Relaxed structures: P63mc GaN(11-20) on Pcca BiGaO3(001)

1 cell of GaN(11-20) on 1 of BiGaO3(001), with [0001] along [010]; the film is strained by −0.8% and −1.8% in the plane and +1.0% along its normal. The learned potential PET-MAD placed the film on the substrate, for up to three pairs of terminations. DFT then relaxed up to 6 Å on each side of the interface, with the rest of the substrate held and the rest of the film rigid, and the same atoms of each slab alone.

The interface (8 Bi, 32 Ga, 24 N and 24 O atoms), relaxed in r2SCAN+rVV10:
88
Lattice="5.1431 0 0 0 5.4134 0 0 0 51.84" pbc="T T F"
O 3.397 3.028 6.729
Bi 4.869 4.145 7.739
Ga 2.709 2.04 8.07
O 0.915 2.176 8.387
O 3.631 0.543 8.659
O 3.619 3.261 9.355
O 0.881 4.848 9.85
Bi 5.062 1.34 10.157
Ga 2.452 4.161 10.499
O 1.88 2.678 11.513
O 3.313 5.403 11.573
Ga 2.572 1.353 12.626
Bi 0 4.06 12.891
O 1.187 0.512 13.512
O 3.956 2.194 13.512
O 1.187 3.219 14.52
O 3.956 4.901 14.52
Bi 0 1.353 15.141
Ga 2.572 4.06 15.406
O 1.854 0 16.485
O 3.289 2.707 16.485
Ga 2.572 1.353 17.565
Bi 0 4.06 17.83
O 3.956 0.512 18.451
O 1.187 2.194 18.451
O 3.956 3.219 19.459
O 1.187 4.901 19.459
Bi 0 1.353 20.08
Ga 2.572 4.06 20.345
O 3.313 0.119 21.222
O 1.862 2.875 21.645
Ga 2.745 1.355 22.495
Bi 0.398 3.935 22.938
O 4.316 2.061 23.085
O 1.626 0.349 23.515
O 1.503 3.163 24.587
Bi 0.117 1.238 25.186
Ga 2.468 4.285 25.785
O 4.339 4.328 25.785
O 2 0.661 26.108
N 4.488 1.791 27.438
N 1.872 3.518 27.445
Ga 5.075 3.601 27.432
Ga 2.588 1.726 27.537
Ga 5.113 0.892 29.02
Ga 2.523 4.448 29.038
N 4.463 4.486 29.025
N 1.902 0.849 29.092
N 4.475 1.757 30.644
N 1.899 3.572 30.645
Ga 5.102 3.58 30.633
Ga 2.538 1.751 30.671
Ga 5.104 0.869 32.245
Ga 2.533 4.463 32.247
N 4.472 4.459 32.24
N 1.899 0.869 32.261
Ga 2.532 1.759 33.849
N 4.472 1.751 33.848
N 1.901 3.583 33.849
Ga 5.104 3.575 33.848
N 1.901 0.876 35.456
Ga 5.104 0.868 35.455
Ga 2.532 4.466 35.456
N 4.472 4.457 35.455
Ga 2.532 1.759 37.063
N 4.472 1.751 37.062
N 1.901 3.583 37.063
Ga 5.104 3.575 37.062
N 1.901 0.876 38.67
Ga 5.104 0.868 38.669
Ga 2.532 4.466 38.67
N 4.472 4.457 38.669
Ga 2.532 1.759 40.276
N 4.472 1.751 40.275
N 1.901 3.583 40.276
Ga 5.104 3.575 40.275
N 1.91 0.885 41.886
Ga 5.11 0.861 41.859
N 4.481 4.447 41.885
Ga 2.539 4.472 41.859
N 4.471 1.748 43.484
Ga 2.533 1.778 43.525
N 1.901 3.585 43.484
Ga 5.106 3.556 43.525
Ga 0.087 0.683 44.876
Ga 2.66 4.648 44.878
N 1.891 0.904 45.108
N 4.463 4.427 45.107

The strained slab of P63mc GaN(11-20) alone (24 Ga and 24 N atoms), relaxed in r2SCAN+rVV10:
48
Lattice="5.1431 0 0 0 5.4134 0 0 0 30.72" pbc="T T F"
N 4.46 1.724 6.517
N 1.888 3.6 6.518
Ga 2.653 1.928 6.733
Ga 0.081 3.395 6.732
Ga 5.098 0.847 8.096
N 1.891 0.871 8.137
Ga 2.526 4.476 8.096
N 4.463 4.453 8.137
N 4.473 1.737 9.74
N 1.901 3.587 9.74
Ga 2.533 1.761 9.759
Ga 5.104 3.563 9.759
N 1.896 0.87 11.349
Ga 5.099 0.863 11.343
Ga 2.528 4.461 11.343
N 4.467 4.454 11.348
N 4.469 1.746 12.948
Ga 2.528 1.755 12.949
N 1.898 3.579 12.949
Ga 5.1 3.57 12.948
N 1.898 0.872 14.556
Ga 5.1 0.864 14.555
Ga 2.528 4.461 14.556
N 4.469 4.453 14.555
N 4.469 1.746 16.161
Ga 2.528 1.755 16.162
N 1.898 3.579 16.162
Ga 5.1 3.57 16.161
N 1.898 0.872 17.769
Ga 5.1 0.864 17.768
Ga 2.528 4.461 17.769
N 4.469 4.453 17.768
N 4.469 1.746 19.375
Ga 2.528 1.755 19.376
N 1.898 3.579 19.376
Ga 5.1 3.57 19.375
N 1.906 0.881 20.985
Ga 5.107 0.857 20.958
N 4.478 4.443 20.985
Ga 2.536 4.468 20.959
N 4.468 1.744 22.583
Ga 2.53 1.773 22.624
N 1.897 3.58 22.584
Ga 5.103 3.551 22.624
Ga 0.084 0.679 23.976
Ga 2.657 4.643 23.977
N 1.888 0.899 24.207
N 4.46 4.423 24.206
